Relaxed surfaces of Pd2B (Pnnm)

Miller indices refer to the conventional cell with roughly a = 4.7 Å, b = 5.1 Å, c = 3.1 Å. A slab's termination, or an adsorbate's site, needn't be the most stable one. Unless it was free, the lattice is the bulk crystal's, which may come from another functional.

A (110) slab (10 B and 20 Pd atoms), relaxed in r2SCAN:
30
Lattice="3.1454 0 0 0 6.9712 0 0 0 30.9539" pbc="T T F"
Pd 0 6.393 7.265
Pd 1.573 1.732 8.249
B 0 3.097 8.482
B 1.573 6.571 8.558
Pd 1.573 4.431 8.79
Pd 0 6.801 9.974
Pd 0 2.655 10.601
Pd 1.573 4.951 11.673
B 1.573 2.838 11.994
B 0 6.322 12.019
Pd 1.573 0.729 12.335
Pd 0 3.034 13.394
Pd 0 5.821 14.086
Pd 1.573 1.169 15.163
B 0 2.541 15.477
B 1.573 6.026 15.477
Pd 1.573 3.912 15.79
Pd 0 6.231 16.868
Pd 0 2.047 17.56
Pd 1.573 4.352 18.619
B 0 5.73 18.935
B 1.573 2.243 18.96
Pd 1.573 0.13 19.281
Pd 0 2.426 20.353
Pd 0 5.251 20.98
Pd 1.573 0.65 22.164
B 1.573 5.481 22.395
B 0 1.985 22.472
Pd 1.573 3.349 22.705
Pd 0 5.659 23.689

A (101) slab (10 B and 20 Pd atoms), relaxed in r2SCAN:
30
Lattice="5.1473 0 0 0 5.6565 0 0 0 26.0687" pbc="T T F"
Pd 3.33 2.745 7.362
Pd 4.39 5.573 7.362
B 5.135 1.806 7.752
B 2.586 4.635 7.752
Pd 1.739 0.761 8.428
Pd 0.834 3.589 8.428
Pd 4.377 1.678 9.766
Pd 3.344 4.506 9.766
B 2.57 0.703 10.4
B 0.004 3.531 10.4
Pd 1.765 2.511 11.085
Pd 0.809 5.34 11.085
Pd 3.377 0.592 12.359
Pd 4.344 3.42 12.359
B 2.574 2.419 13.034
B 0 5.247 13.034
Pd 0.804 1.418 13.71
Pd 1.77 4.246 13.71
Pd 3.383 2.326 14.984
Pd 4.338 5.155 14.984
B 5.143 1.307 15.669
B 2.577 4.135 15.669
Pd 1.804 0.332 16.303
Pd 0.77 3.16 16.303
Pd 4.313 1.249 17.64
Pd 3.408 4.077 17.64
B 2.561 0.203 18.317
B 0.012 3.031 18.317
Pd 1.817 2.093 18.707
Pd 0.757 4.921 18.707

A (111) slab (20 B and 40 Pd atoms), relaxed in r2SCAN:
60
Lattice="6.0323 0 0 2.752 10.8271 0 0 0 25.9344" pbc="T T F"
B 0.661 0.729 7.662
Pd 5.634 2.324 8.05
Pd 7.436 7.386 8.023
Pd 2.429 1.886 8.121
Pd 4.477 7.349 8.234
B 1.353 3.62 8.303
B 6.091 8.835 8.397
Pd 7.521 10.461 8.399
Pd 2.972 4.841 8.601
Pd 5.95 5.046 8.601
Pd 4.386 10.079 8.556
B 4.193 1.396 9.306
B 2.816 6.775 9.388
Pd 4.24 3.198 10.432
Pd 1.201 3.25 10.429
Pd 2.625 8.637 10.406
Pd 5.685 8.646 10.457
B 5.757 4.737 10.609
B 4.115 10.115 10.641
Pd 2.883 0.782 10.826
Pd 7.336 6.217 10.848
Pd 5.862 0.738 10.857
Pd 4.269 6.187 10.877
B 2.729 2.655 11.795
B 7.186 8.067 11.827
Pd 2.606 4.535 12.741
Pd 5.62 4.571 12.719
Pd 7.017 9.948 12.747
Pd 4.016 10.016 12.744
B 5.768 0.62 12.967
B 4.128 6.033 12.967
Pd 1.239 2.119 13.187
Pd 4.24 2.051 13.19
Pd 2.636 7.496 13.216
Pd 5.65 7.532 13.193
B 1.07 4 14.107
B 5.527 9.412 14.139
Pd 2.621 0.458 15.109
Pd 5.674 0.502 15.077
Pd 6.953 5.85 15.087
Pd 3.987 5.879 15.057
B 4.141 1.952 15.293
B 2.499 7.33 15.325
Pd 2.571 3.421 15.478
Pd 5.631 3.43 15.529
Pd 7.055 8.817 15.505
Pd 4.016 8.869 15.502
B 5.441 5.292 16.546
B 4.063 10.671 16.628
Pd 2.306 7.021 17.333
Pd 5.284 7.226 17.334
Pd 3.87 1.988 17.378
Pd 0.735 1.606 17.536
B 2.165 3.232 17.537
B 6.903 8.447 17.631
Pd 3.779 4.718 17.7
Pd 5.827 10.181 17.814
Pd 6.853 4.681 17.911
Pd 2.622 9.743 17.885
B 4.843 0.511 18.272

A (211) slab (12 B and 24 Pd atoms), relaxed in r2SCAN:
36
Lattice="6.0323 0 0 2.752 7.1356 0 0 0 23.7078" pbc="T T F"
Pd 5.904 1.85 7.251
Pd 2.958 2.073 7.364
B 1.478 0.564 7.455
B 2.829 4.088 7.497
Pd 2.718 6.148 7.744
Pd 5.639 6.248 7.669
Pd 7.299 4.026 8.83
Pd 4.351 4.044 8.897
B 7.133 6.113 9.12
B 5.792 2.527 9.151
Pd 1.25 1.03 9.518
Pd 4.302 1.022 9.547
Pd 2.592 5.941 10.719
Pd 5.666 5.998 10.675
B 2.76 0.938 10.999
B 4.134 4.527 10.966
Pd 2.616 3.029 11.226
Pd 5.646 3.07 11.195
Pd 4.25 0.83 12.513
Pd 1.247 0.871 12.482
B 7.136 2.963 12.709
B 8.515 6.509 12.742
Pd 6.983 5.038 13.033
Pd 4.024 5.095 12.988
Pd 2.614 2.871 14.19
Pd 5.594 2.878 14.161
B 4.104 1.373 14.557
B 5.515 4.923 14.588
Pd 8.297 6.992 14.811
Pd 5.349 7.01 14.878
Pd 7.01 4.788 16.038
Pd 3.898 4.888 15.964
B 3.787 6.948 16.211
Pd 0.906 1.827 16.344
B 2.386 3.336 16.253
Pd 3.992 2.05 16.457

A (121) slab (12 B and 24 Pd atoms), relaxed in r2SCAN:
36
Lattice="5.6565 0 0 -2.1584 7.3371 0 0 0 25.0371" pbc="T T F"
Pd 0.058 5.746 7.432
B 1.06 0.06 8.001
Pd 2.802 1.149 8.014
B -0.084 3.803 8.024
Pd 2.711 6.481 7.973
Pd 0.046 1.831 8.635
Pd 3.75 3.76 8.933
B 3.856 1.761 9.684
Pd 1.012 4.381 9.686
B 2.799 5.479 9.752
Pd -0.996 6.498 9.922
Pd 1.826 7.178 10.593
Pd 2.068 1.85 10.824
Pd 4.92 2.492 11.461
B 1.087 3.549 11.633
B 0.004 7.237 11.635
Pd 2.932 4.579 11.693
Pd 0.102 5.274 12.419
Pd -1.851 7.307 12.618
Pd 3.134 0.665 13.345
B 4.979 1.695 13.404
B 3.903 5.344 13.402
Pd 1.146 2.753 13.576
Pd 3.998 3.394 14.213
Pd 2.081 5.404 14.444
Pd -0.753 6.083 15.115
B 1.109 7.102 15.285
Pd 5.054 0.864 15.351
B 2.21 3.483 15.353
Pd 2.315 1.485 16.104
Pd 0.363 3.413 16.403
B 0.493 1.441 17.013
Pd 3.264 4.096 17.023
B -0.651 5.184 17.036
Pd 1.196 6.1 17.064
Pd -1.807 6.836 17.605

A (230) slab (32 B and 64 Pd atoms), relaxed in r2SCAN:
96
Lattice="6.2908 0 0 0 17.4615 0 0 0 25.3669" pbc="T T F"
Pd 0.004 10.522 7.369
Pd 3.142 10.522 7.369
B 1.573 0.275 7.732
Pd 1.573 12.982 7.887
Pd 4.718 12.958 7.892
B 3.165 14.363 7.851
B 6.272 14.363 7.851
Pd 1.573 15.727 7.9
Pd 4.718 15.707 7.952
Pd 3.314 0.738 8.457
Pd 6.123 0.738 8.457
Pd 3.151 3.534 8.648
Pd 6.285 3.534 8.648
B 4.718 10.94 8.609
B 1.573 10.954 8.609
Pd 1.573 6.144 9.211
Pd 4.718 6.148 9.205
B 0.001 7.523 9.172
B 3.145 7.523 9.172
Pd 1.573 8.894 9.24
Pd 4.718 8.894 9.245
B 1.573 4.109 9.834
B 4.718 4.122 9.839
Pd 0.001 11.448 9.948
Pd 3.144 11.448 9.948
Pd 0.004 14.344 10.021
Pd 3.141 14.344 10.021
B 0.003 0.729 10.531
B 3.142 0.729 10.531
Pd 1.573 2.124 10.649
Pd 4.718 2.126 10.632
Pd 1.573 16.779 10.606
Pd 4.718 16.78 10.62
Pd 0.001 4.635 11.204
Pd 3.144 4.635 11.204
Pd 0.001 7.516 11.346
Pd 3.145 7.516 11.346
B 1.573 14.78 11.36
B 4.718 14.776 11.356
Pd 1.573 9.967 11.955
Pd 4.718 9.965 11.955
B 0 11.372 12.056
B 3.145 11.372 12.056
Pd 1.573 12.783 12.1
Pd 4.718 12.781 12.09
Pd 0.004 0.704 12.688
Pd 3.141 0.704 12.688
B 1.573 7.977 12.684
B 4.718 7.976 12.683
Pd 3.15 15.249 12.679
Pd 6.286 15.249 12.679
Pd 1.573 3.172 13.277
Pd 4.718 3.169 13.267
B 0 4.58 13.31
B 3.146 4.58 13.31
Pd 1.573 5.987 13.412
Pd 4.718 5.986 13.412
B 1.573 1.176 14.011
B 4.718 1.172 14.007
Pd -0.001 8.437 14.02
Pd 3.146 8.437 14.02
Pd 3.147 11.317 14.163
Pd 6.29 11.317 14.163
Pd 1.573 13.827 14.735
Pd 4.718 13.828 14.718
Pd 1.573 16.634 14.747
B 3.149 15.223 14.836
B 6.287 15.223 14.836
Pd 4.718 16.635 14.76
Pd 3.149 1.608 15.346
Pd 6.287 1.608 15.346
Pd 3.147 4.505 15.419
Pd 6.29 4.505 15.419
B 1.573 11.831 15.528
B 4.718 11.843 15.533
Pd 1.573 7.058 16.122
Pd 4.718 7.058 16.127
B 3.146 8.429 16.195
B 6.29 8.429 16.195
Pd 1.573 9.804 16.162
Pd 4.718 9.808 16.156
Pd 0.006 12.418 16.719
Pd 3.14 12.418 16.719
B 1.573 5.013 16.758
B 4.718 4.999 16.758
Pd 0.168 15.215 16.91
Pd 2.977 15.215 16.91
Pd 1.573 0.246 17.415
Pd 4.718 0.225 17.467
B 0.019 1.59 17.516
B 3.126 1.59 17.516
Pd 1.573 2.994 17.475
Pd 4.718 2.971 17.48
B 4.718 15.678 17.635
Pd 3.149 5.43 17.998
Pd 6.287 5.43 17.998

A (131) slab (16 B and 32 Pd atoms), relaxed in r2SCAN with the first 18 atoms held:
48
Lattice="5.6565 0 0 -0.4093 9.3811 0 0 0 25.742" pbc="T T F"
B 3.907 0.639 11.034
Pd 0.995 3.238 11.443
Pd 3.582 7.949 11.43
B 2.828 4.236 11.751
Pd 2.074 0.524 12.072
Pd 4.661 5.235 12.058
B 1.749 7.834 12.468
Pd 4.903 1.053 12.878
Pd 1.833 5.764 12.864
B 1.079 2.051 13.185
Pd 2.912 3.049 13.493
Pd -0.084 7.719 13.506
B 0 5.649 13.902
Pd 0.084 3.578 14.299
Pd 2.744 8.248 14.312
B 4.577 9.246 14.62
Pd 1.163 0.863 14.927
Pd 3.823 5.533 14.941
Pd 1.006 0.726 7.398
B 2.81 1.581 7.665
Pd 4.569 2.528 7.775
Pd 1.807 7.16 7.917
B 1.629 5.201 8.275
Pd 1.795 3.168 8.558
Pd 4.476 7.652 8.643
B 0.64 8.622 8.841
Pd -0.196 4.931 9.148
Pd 2.972 0.219 9.181
B -0.051 2.835 9.556
Pd 2.754 5.437 10.009
Pd 0.106 0.784 10.063
B 4.57 6.457 10.307
Pd 3.807 2.706 10.644
Pd 0.758 7.432 10.63
B 3.928 3.473 15.41
Pd 0.989 6.047 15.717
Pd 3.969 1.391 15.751
B 2.845 7.016 16.072
Pd 4.635 8.065 16.353
Pd 2.098 3.279 16.481
B 2.179 1.243 16.816
Pd 4.989 3.722 17.202
Pd 1.912 8.554 17.179
B 1.052 4.83 17.457
Pd 0.359 1.007 17.668
Pd 2.914 5.746 17.665
B 0.097 8.354 18.06
Pd -0.079 6.34 18.333

A (010) slab (6 B and 12 Pd atoms), relaxed in r2SCAN:
18
Lattice="3.1454 0 0 0 4.7014 0 0 0 28.7578" pbc="T T F"
Pd 0 1.183 7.357
B 1.573 2.366 7.945
Pd 0 3.513 8.732
Pd 1.573 1.147 9.744
B 0 4.695 10.53
Pd 1.573 3.54 11.322
Pd 0 1.202 12.29
B 1.573 2.351 13.096
Pd 0 3.51 13.891
Pd 1.573 1.159 14.867
B 0 0 15.662
Pd 1.573 3.553 16.467
Pd 0 1.19 17.436
B 1.573 2.344 18.228
Pd 0 3.498 19.014
Pd 1.573 1.163 20.026
B 0 0.015 20.813
Pd 1.573 3.534 21.401

A (120) slab (20 B and 40 Pd atoms), relaxed in r2SCAN:
60
Lattice="6.2908 0 0 0 10.7194 0 0 0 25.5676" pbc="T T F"
B 1.573 0.83 7.756
Pd 1.573 9.569 8.142
Pd 4.718 9.558 8.196
Pd 3.15 4.179 8.267
Pd 6.287 4.179 8.267
B 3.166 8.207 8.257
B 6.271 8.207 8.257
Pd 3.314 1.38 8.416
Pd 6.122 1.38 8.416
Pd 1.573 6.849 8.495
Pd 4.718 6.828 8.497
B 1.573 4.906 9.374
B 4.718 4.905 9.383
Pd 1.573 3.033 10.429
Pd 4.718 3.031 10.416
Pd 0.004 8.48 10.416
Pd 3.142 8.48 10.416
B 0.003 1.633 10.475
B 3.143 1.633 10.475
Pd 1.573 0.24 10.695
Pd 4.718 0.242 10.722
Pd 0.004 5.58 10.669
Pd 3.141 5.58 10.669
B 1.573 9.071 11.689
B 4.718 9.065 11.688
Pd 0.004 1.857 12.62
Pd 3.141 1.857 12.62
Pd 4.718 7.172 12.644
Pd 1.573 7.176 12.653
B 0 5.776 12.784
B 3.145 5.776 12.784
Pd 1.573 4.381 12.924
Pd 4.718 4.377 12.915
Pd 3.15 9.695 12.947
Pd 6.286 9.695 12.947
B 1.573 2.487 13.88
B 4.718 2.481 13.878
Pd 1.573 0.591 14.845
Pd 4.718 0.592 14.872
Pd 3.149 5.972 14.898
Pd 6.287 5.972 14.898
Pd 4.718 8.519 15.139
B 3.148 9.919 15.092
B 6.288 9.919 15.092
Pd 3.149 3.072 15.152
Pd 6.287 3.072 15.152
Pd 1.573 8.521 15.152
B 1.573 6.647 16.185
B 4.718 6.646 16.194
Pd 1.573 4.724 17.07
Pd 4.718 4.703 17.073
Pd 0.169 10.173 17.152
Pd 2.977 10.173 17.152
B 0.02 3.345 17.311
B 3.125 3.345 17.311
Pd 0.004 7.373 17.3
Pd 3.141 7.373 17.3
Pd 1.573 1.994 17.371
Pd 4.718 1.983 17.425
B 4.718 0.003 17.812

A (320) slab (32 B and 64 Pd atoms), relaxed in r2SCAN:
96
Lattice="6.2908 0 0 0 18.0794 0 0 0 25.1182" pbc="T T F"
Pd 3.149 17.095 7.329
Pd 6.287 17.095 7.329
Pd 1.573 12.327 7.605
Pd 4.718 12.265 7.557
B 4.718 10.215 7.708
B 0.012 13.606 7.933
B 3.134 13.606 7.933
Pd 0 5.922 8.483
Pd 3.146 5.922 8.483
Pd 0.171 10.073 8.52
Pd 2.974 10.073 8.52
Pd 1.573 14.902 8.489
Pd 4.718 14.857 8.467
B 1.573 17.03 8.636
B 4.718 17.014 8.637
Pd 1.573 1.101 8.688
Pd 4.718 1.096 8.698
B 3.149 2.404 9.159
B 6.287 2.404 9.159
Pd 4.718 3.694 9.646
Pd 1.573 3.675 9.668
Pd 4.718 8.035 9.746
B 1.573 5.822 9.789
B 4.718 5.867 9.788
Pd 1.573 7.959 9.888
Pd 0 12.735 9.931
Pd 3.145 12.735 9.931
Pd 3.15 16.967 10.07
Pd 6.287 16.967 10.07
B 0 9.269 10.443
B 3.146 9.269 10.443
Pd 3.147 1.561 11.15
Pd 6.289 1.561 11.15
Pd 1.573 10.536 11.103
Pd 4.718 10.519 11.15
Pd 3.152 5.796 11.231
Pd 6.284 5.796 11.231
B 1.573 12.683 11.326
B 4.718 12.668 11.325
Pd 1.573 14.821 11.371
Pd 4.718 14.81 11.386
B 0 16.109 11.983
B 3.145 16.109 11.983
Pd 3.15 8.399 12.39
Pd 6.286 8.399 12.39
B 1.573 1.466 12.557
B 4.718 1.473 12.561
Pd 1.573 3.612 12.565
Pd 4.718 3.617 12.554
Pd 1.573 17.401 12.564
Pd 4.718 17.406 12.553
Pd 0.004 12.62 12.728
Pd 3.141 12.62 12.728
B 0 4.91 13.135
B 3.146 4.91 13.135
Pd 1.573 6.209 13.733
Pd 4.718 6.197 13.747
B 4.718 8.335 13.792
B 1.573 8.35 13.793
Pd 0.007 15.222 13.887
Pd 3.138 15.222 13.887
Pd 0.002 1.378 13.969
Pd 3.144 1.378 13.969
Pd 1.573 10.499 13.968
Pd 4.718 10.482 14.016
B 0 11.75 14.675
B 3.145 11.75 14.675
Pd 0.004 4.052 15.049
Pd 3.141 4.052 15.049
Pd 0 8.284 15.187
Pd 3.146 8.284 15.187
Pd 4.718 13.059 15.231
B 1.573 15.152 15.33
B 4.718 15.196 15.329
Pd 1.573 12.983 15.372
Pd 1.573 17.324 15.472
Pd 4.718 17.343 15.45
B 0.003 0.534 15.96
B 3.142 0.534 15.96
Pd 1.573 1.843 16.42
Pd 4.718 1.838 16.43
B 1.573 4.004 16.481
B 4.718 3.988 16.482
Pd 4.718 6.117 16.63
Pd 3.317 10.946 16.598
Pd 6.119 10.946 16.598
Pd 0 15.097 16.635
Pd 3.145 15.097 16.635
Pd 1.573 6.162 16.652
B 3.157 7.412 17.185
B 6.279 7.412 17.185
B 1.573 10.803 17.41
Pd 4.718 8.691 17.513
Pd 1.573 8.753 17.561
Pd 0.004 3.923 17.789
Pd 3.142 3.923 17.789

A (230) slab (16 B and 32 Pd atoms), relaxed in r2SCAN with the first 21 atoms held:
48
Lattice="3.1454 0 0 0 17.4615 0 0 0 26.641" pbc="T T F"
B 1.573 4.179 11.242
Pd 0 11.468 11.186
Pd 0 14.351 11.298
B 0 0.763 11.935
Pd 1.573 16.818 11.905
Pd 1.573 2.169 11.965
Pd 0 4.636 12.572
B 1.573 14.808 12.628
Pd 0 7.519 12.683
Pd 1.573 9.986 13.291
B 0 11.392 13.32
Pd 1.573 12.798 13.35
B 1.573 7.976 14.013
Pd 0 15.265 13.958
Pd 0 0.687 14.069
Pd 1.573 3.154 14.676
B 0 4.56 14.706
Pd 1.573 5.966 14.736
Pd 0 8.433 15.343
B 1.573 1.144 15.399
Pd 0 11.316 15.455
Pd 0 17.12 7.397
B 1.573 0.292 8.54
Pd 0 10.482 8.632
Pd 1.573 12.946 9.134
B 0 14.326 9.137
Pd 1.573 15.687 9.215
Pd 0 0.879 9.801
B 1.573 10.935 9.858
Pd 0 3.66 10.001
Pd 1.573 6.185 10.55
B 0 7.557 10.505
Pd 1.573 8.923 10.574
Pd 1.573 13.846 16.065
B 0 15.212 16.141
Pd 1.573 16.585 16.155
Pd 0 1.659 16.687
Pd 0 4.524 16.811
B 1.573 11.835 16.79
Pd 1.573 7.085 17.44
B 0 8.453 17.515
Pd 1.573 9.825 17.516
Pd 0 12.288 18.017
B 1.573 5.067 18.138
Pd 1.573 0.376 18.637
B 0 1.684 18.855
Pd 1.573 3.085 18.893
Pd 0 5.546 19.361

A (031) slab (14 B and 28 Pd atoms), relaxed in r2SCAN:
42
Lattice="4.7014 0 0 0 10.7488 0 0 0 23.4108" pbc="T T F"
Pd 3.268 4.491 7.212
Pd 3.784 9.866 7.212
Pd 1.296 0.939 7.329
B 2.413 2.666 7.329
Pd 1.055 6.314 7.329
B 4.639 8.04 7.329
Pd 3.587 1.63 8.627
B 4.623 5.22 8.63
Pd 3.465 7.005 8.627
B 2.429 10.595 8.63
Pd 1.105 3.5 8.712
Pd 1.245 8.874 8.712
Pd 1.174 0.679 10.243
B 0.043 2.465 10.219
Pd 3.548 4.215 10.177
Pd 1.176 6.054 10.243
B 2.307 7.839 10.219
Pd 3.504 9.59 10.177
Pd 3.556 1.465 11.637
Pd 3.496 6.84 11.637
B 2.351 5.078 11.705
B 0 10.452 11.705
Pd 1.205 3.316 11.773
Pd 1.145 8.691 11.773
Pd 1.197 0.566 13.234
B 2.394 2.317 13.192
Pd 3.525 4.102 13.168
Pd 1.154 5.941 13.234
B 4.658 7.691 13.192
Pd 3.527 9.477 13.168
Pd 3.456 1.281 14.699
Pd 3.596 6.656 14.699
Pd 1.236 3.151 14.784
B 0.078 4.936 14.781
Pd 1.114 8.526 14.784
B 2.273 10.31 14.781
B 0.063 2.116 16.082
Pd 3.647 3.842 16.081
B 2.288 7.49 16.082
Pd 3.405 9.216 16.081
Pd 0.917 0.29 16.199
Pd 1.434 5.665 16.199
